Relaxed surfaces of SmNi2Sn2 (P21/m)

Miller indices refer to the conventional cell with roughly a = 4.4 Å, b = 4.4 Å, c = 10.1 Å, beta = 91.5°. A slab's termination, or an adsorbate's site, needn't be the most stable one. Unless it was free, the lattice is the bulk crystal's, which may come from another functional.

A (001) slab (8 Ni, 4 Sm and 8 Sn atoms), relaxed in r2SCAN with the first 10 atoms held:
20
Lattice="4.3748 0 0 0 4.4196 0 0 0 34.2078" pbc="T T F"
Sm 1.094 0.961 12.512
Ni 3.281 3.159 13.852
Sn 3.281 0.949 15.135
Sn 1.094 3.166 15.15
Ni 1.094 0.955 16.434
Sm 3.281 3.154 17.774
Sn 1.094 0.994 18.928
Ni 3.281 0.573 20.16
Ni 1.094 3.236 20.169
Sn 3.281 2.816 21.401
Sm 3.281 3.293 8.151
Sn 1.094 1.125 8.723
Ni 3.281 0.921 10.077
Ni 1.094 3.373 10.063
Sn 3.281 3.15 11.403
Sm 1.094 0.653 22.582
Ni 3.281 2.828 23.874
Sn 3.281 0.618 25.22
Sn 1.094 2.834 25.245
Ni 1.094 0.624 26.407

A (010) slab (12 Ni, 6 Sm and 12 Sn atoms), relaxed in r2SCAN with the first 10 atoms held:
30
Lattice="4.4196 0 0 -0.3051 10.0438 0 0 0 26.397" pbc="T T F"
Sn 3.121 1.236 12.105
Ni 3.159 3.731 12.105
Sn 0.949 5.014 12.105
Sm 3.154 7.653 12.105
Ni 0.573 10.039 12.105
Ni 3.541 0.004 14.292
Sm 0.961 2.391 14.292
Sn 3.166 5.03 14.292
Ni 0.955 6.313 14.292
Sn 0.994 8.807 14.292
Sn 0.996 5.045 7.434
Sn 3.26 1.171 7.551
Ni 3.218 3.723 7.724
Sm 3.174 7.66 7.992
Ni 1.06 0.107 8.069
Sm 1 2.399 9.81
Ni 0.962 6.254 9.799
Ni 3.195 10.01 9.838
Sn 3.176 4.985 9.864
Sn 0.983 8.726 10.059
Sn 3.131 1.318 16.337
Sn 0.938 5.059 16.533
Ni 0.92 0.033 16.559
Ni 3.152 3.79 16.598
Sm 3.115 7.645 16.587
Ni 3.054 9.937 18.328
Sm 0.94 2.384 18.405
Ni 0.896 6.321 18.673
Sn 0.854 8.873 18.846
Sn 3.119 4.999 18.963
